Relaxed crystal structures

KMnF5 (Immm), relaxed in r2SCAN+U:
{"group": "Immm", "cell": {"a": 6.021, "b": 8.948, "c": 3.781}, "sites": [["K", "2d", 0.5, 0, 0.5], ["Mn", "2a", 0, 0, 0], ["F", "2c", 0.5, 0.5, 0], ["F", "8n", 0.2144, 0.137, 0]]}

Cs2MgMnF6 (P4/mmm), relaxed in HSE06:
{"group": "P4/mmm", "cell": {"a": 6.044, "c": 4.284}, "sites": [["Cs", "2e", 0, 0.5, 0.5], ["Mn", "1a", 0, 0, 0], ["Mg", "1c", 0.5, 0.5, 0], ["F", "1b", 0, 0, 0.5], ["F", "1d", 0.5, 0.5, 0.5], ["F", "4j", 0.2586, 0.2586, 0]]}

Cs2CaMnF6 (P4/mmm), relaxed in r2SCAN+U:
{"group": "P4/mmm", "cell": {"a": 4.443, "c": 8.791}, "sites": [["Cs", "2h", 0.5, 0.5, 0.2429], ["Mn", "1a", 0, 0, 0], ["Ca", "1b", 0, 0, 0.5], ["F", "2f", 0, 0.5, 0], ["F", "2e", 0, 0.5, 0.5], ["F", "2g", 0, 0, 0.2385]]}

Cs2ZnMnF6 (P4/mmm), relaxed in r2SCAN+U:
{"group": "P4/mmm", "cell": {"a": 6.035, "c": 4.285}, "sites": [["Cs", "2e", 0, 0.5, 0.5], ["Mn", "1a", 0, 0, 0], ["Zn", "1c", 0.5, 0.5, 0], ["F", "1b", 0, 0, 0.5], ["F", "1d", 0.5, 0.5, 0.5], ["F", "4j", 0.2563, 0.2563, 0]]}

Cs2MgMnF6 (R-3m), relaxed in r2SCAN+U:
{"group": "R-3m", "cell": {"a": 6.181, "c": 29.845}, "sites": [["Cs", "6c", 0, 0, 0.1298], ["Cs", "6c", 0, 0, 0.2837], ["Mg", "3a", 0, 0, 0], ["Mg", "3b", 0, 0, 0.5], ["Mn", "6c", 0, 0, 0.4049], ["F", "18h", 0.1419, 0.8581, 0.4572], ["F", "18h", 0.8257, 0.1743, 0.3713]]}
